Relaxed structures from a DFT study of the etch step (*Ge)SiF3 + HF(g) → *GeH + SiF4(g) (HF breaking the last Si-Ge back bond; once the site has reacted with 2 F2) on Si0.5Ge0.5(100)-(2×1), with one F on each dimer atom

They can include metastable forms and reference structures, such as a clean host or a free molecule. Learned potentials proposed many of the starting structures, and made any amorphous part.

A slab (F13Ge28H17Si28), relaxed in r2SCAN+rVV10 with the first 32 atoms held:
86
Lattice="11.0667 0 0 0 11.0667 0 0 0 25" pbc="T T F"
H 3.6 0.84 6.01
H 9.12 0.84 6.01
H 4.7 1.92 6.02
H 10.26 1.95 6.04
H 0.81 3.58 6.04
H 6.37 3.6 6.02
H 1.93 4.68 6.03
H 7.48 4.72 6.05
H 9.13 6.33 6.04
H 3.58 6.37 6
H 4.72 7.49 6.04
H 10.24 7.5 6.04
H 0.83 9.1 6.05
H 6.34 9.12 6.04
H 1.93 10.23 6.02
H 7.47 10.22 6.02
Ge 2.77 0 6.96
Ge 8.3 0 6.96
Si 0 2.77 6.96
Ge 5.53 2.77 6.96
Ge 2.77 5.53 6.96
Si 8.3 5.53 6.96
Si 0 8.3 6.96
Si 5.53 8.3 6.96
Si 1.38 1.38 8.34
Ge 6.92 1.38 8.34
Si 4.15 4.15 8.34
Ge 9.68 4.15 8.34
Si 1.38 6.92 8.34
Si 6.92 6.92 8.34
Ge 4.15 9.68 8.34
Ge 9.68 9.68 8.34
Si 2.727 2.81 9.674
Si 0.049 5.518 9.704
Ge 5.527 5.535 9.69
Ge 2.726 8.291 9.738
Si 8.27 8.304 9.692
Si 5.55 11.05 9.717
Ge 0.013 0.013 9.783
Ge 8.328 2.743 9.772
Ge 4.106 1.377 10.994
Si 6.883 4.135 11.027
Ge 9.667 6.897 11.011
Si 1.398 4.166 11.128
Si 1.367 9.639 11.144
Si 9.732 1.424 11.199
Ge 4.166 6.935 11.155
Ge 6.932 9.678 11.16
Si 8.209 5.539 12.297
Ge 5.534 2.758 12.4
Si 2.764 11.046 12.378
Si 0.072 2.784 12.542
Ge 11.036 8.219 12.528
Ge 8.381 0.021 12.61
Ge 2.782 5.541 12.587
Si 5.52 8.313 12.572
Ge 9.497 4.141 13.725
Si 1.443 1.311 13.811
Si 6.883 6.797 13.779
Si 4.172 9.81 13.816
Si 9.823 9.702 13.949
Ge 6.862 1.402 13.952
Ge 4.212 4.105 13.953
Ge 1.448 6.98 14.05
F 10.087 5.57 14.689
Ge 8.214 8.319 15.04
Si 5.043 0.452 15.132
Ge 3.29 2.158 15.083
Ge 2.36 8.976 15.097
Si 0.552 10.658 15.14
Ge 7.725 3.319 15.17
Si 6.013 5.093 15.158
F 0.896 4.009 15.406
F 7.007 9.454 15.622
Si 1.095 5.52 15.886
F 2.559 5.516 16.493
F 0.183 0.134 16.586
F 5.68 5.59 16.629
F 8.735 7.604 16.566
F 5.289 0.132 16.667
F 2.855 2.475 16.738
F 2.891 8.594 16.709
F 8.278 2.939 16.771
F 0.031 8.43 16.759
H 10.263 8.018 16.923
F 0.103 5.774 17.071

A slab (F9Ge28H17Si27), relaxed in r2SCAN+rVV10 with the first 32 atoms held:
81
Lattice="11.0667 0 0 0 11.0667 0 0 0 25" pbc="T T F"
H 3.6 0.84 6.01
H 9.12 0.84 6.01
H 4.7 1.92 6.02
H 10.26 1.95 6.04
H 0.81 3.58 6.04
H 6.37 3.6 6.02
H 1.93 4.68 6.03
H 7.48 4.72 6.05
H 9.13 6.33 6.04
H 3.58 6.37 6
H 4.72 7.49 6.04
H 10.24 7.5 6.04
H 0.83 9.1 6.05
H 6.34 9.12 6.04
H 1.93 10.23 6.02
H 7.47 10.22 6.02
Ge 2.77 0 6.96
Ge 8.3 0 6.96
Si 0 2.77 6.96
Ge 5.53 2.77 6.96
Ge 2.77 5.53 6.96
Si 8.3 5.53 6.96
Si 0 8.3 6.96
Si 5.53 8.3 6.96
Si 1.38 1.38 8.34
Ge 6.92 1.38 8.34
Si 4.15 4.15 8.34
Ge 9.68 4.15 8.34
Si 1.38 6.92 8.34
Si 6.92 6.92 8.34
Ge 4.15 9.68 8.34
Ge 9.68 9.68 8.34
Ge 0.005 0.026 9.749
Si 2.723 2.805 9.671
Si 0.046 5.516 9.701
Ge 5.555 5.522 9.732
Ge 2.742 8.283 9.734
Si 8.258 8.301 9.687
Si 5.546 11.05 9.716
Ge 8.319 2.757 9.78
Ge 4.118 1.394 10.995
Ge 9.674 6.915 10.998
Si 1.366 4.132 11.121
Si 6.965 4.174 11.119
Si 1.395 9.698 11.076
Si 9.7 1.388 11.166
Ge 4.145 6.908 11.183
Ge 6.902 9.658 11.157
Ge 5.532 2.78 12.406
Si 8.344 5.571 12.436
Ge 11.05 8.321 12.403
Si 2.781 11.048 12.379
Si 0.04 2.711 12.507
Ge 8.329 0.019 12.589
Ge 2.719 5.507 12.592
Si 5.512 8.283 12.595
Si 1.427 1.291 13.805
Ge 9.557 3.999 13.834
Si 6.912 6.815 13.833
Si 4.117 9.75 13.841
Ge 6.779 1.347 13.947
Ge 1.337 7.007 13.917
Si 9.797 9.707 13.88
Ge 4.185 4.113 13.958
H 0.41 6.288 14.881
Si 4.971 0.41 15.147
Ge 3.253 2.167 15.086
Ge 8.284 8.316 15.085
Ge 2.273 8.899 15.082
Si 0.511 10.628 15.103
Ge 7.657 3.241 15.154
F 10.494 4.661 15.173
Si 6.009 5.075 15.154
F 7.135 9.444 15.782
F 9.022 7.543 16.443
F 5.661 5.543 16.633
F 0.129 11.063 16.584
F 5.24 0.098 16.68
F 2.759 2.538 16.713
F 2.743 8.502 16.711
F 8.183 2.864 16.764

A slab (F9Ge28H17Si27), relaxed in r2SCAN+rVV10 with the first 32 atoms held:
81
Lattice="11.0667 0 0 0 11.0667 0 0 0 25" pbc="T T F"
H 3.6 0.84 6.01
H 9.12 0.84 6.01
H 4.7 1.92 6.02
H 10.26 1.95 6.04
H 0.81 3.58 6.04
H 6.37 3.6 6.02
H 1.93 4.68 6.03
H 7.48 4.72 6.05
H 9.13 6.33 6.04
H 3.58 6.37 6
H 4.72 7.49 6.04
H 10.24 7.5 6.04
H 0.83 9.1 6.05
H 6.34 9.12 6.04
H 1.93 10.23 6.02
H 7.47 10.22 6.02
Ge 2.77 0 6.96
Ge 8.3 0 6.96
Si 0 2.77 6.96
Ge 5.53 2.77 6.96
Ge 2.77 5.53 6.96
Si 8.3 5.53 6.96
Si 0 8.3 6.96
Si 5.53 8.3 6.96
Si 1.38 1.38 8.34
Ge 6.92 1.38 8.34
Si 4.15 4.15 8.34
Ge 9.68 4.15 8.34
Si 1.38 6.92 8.34
Si 6.92 6.92 8.34
Ge 4.15 9.68 8.34
Ge 9.68 9.68 8.34
Si 2.723 2.805 9.671
Si 0.045 5.516 9.701
Ge 5.554 5.523 9.729
Ge 2.741 8.284 9.734
Si 8.258 8.301 9.687
Si 5.546 11.049 9.716
Ge 0.004 0.027 9.751
Ge 8.32 2.757 9.78
Ge 4.117 1.392 10.995
Ge 9.672 6.914 10.997
Si 1.367 4.133 11.121
Si 6.96 4.172 11.115
Si 1.393 9.695 11.079
Si 9.702 1.392 11.171
Ge 4.149 6.911 11.18
Ge 6.904 9.658 11.158
Ge 5.532 2.778 12.404
Si 8.337 5.569 12.429
Ge 11.05 8.316 12.407
Si 2.78 11.047 12.379
Si 0.042 2.717 12.513
Ge 8.332 0.019 12.59
Ge 2.725 5.509 12.587
Si 5.514 8.284 12.597
Si 1.428 1.289 13.805
Ge 9.548 4.005 13.832
Si 6.911 6.811 13.834
Si 4.117 9.75 13.842
Ge 6.778 1.344 13.945
Ge 1.345 7.003 13.917
Si 9.798 9.704 13.882
Ge 4.185 4.112 13.954
H 0.429 6.272 14.882
Si 4.971 0.409 15.148
Ge 3.254 2.166 15.084
Ge 8.273 8.324 15.085
Ge 2.275 8.898 15.082
Si 0.512 10.628 15.104
Ge 7.653 3.237 15.152
F 10.441 4.707 15.181
Si 6.007 5.072 15.154
F 7.105 9.465 15.732
F 8.976 7.587 16.479
F 5.657 5.54 16.633
F 0.132 11.062 16.586
F 5.236 0.104 16.682
F 2.758 2.543 16.71
F 2.743 8.5 16.711
F 8.185 2.861 16.761
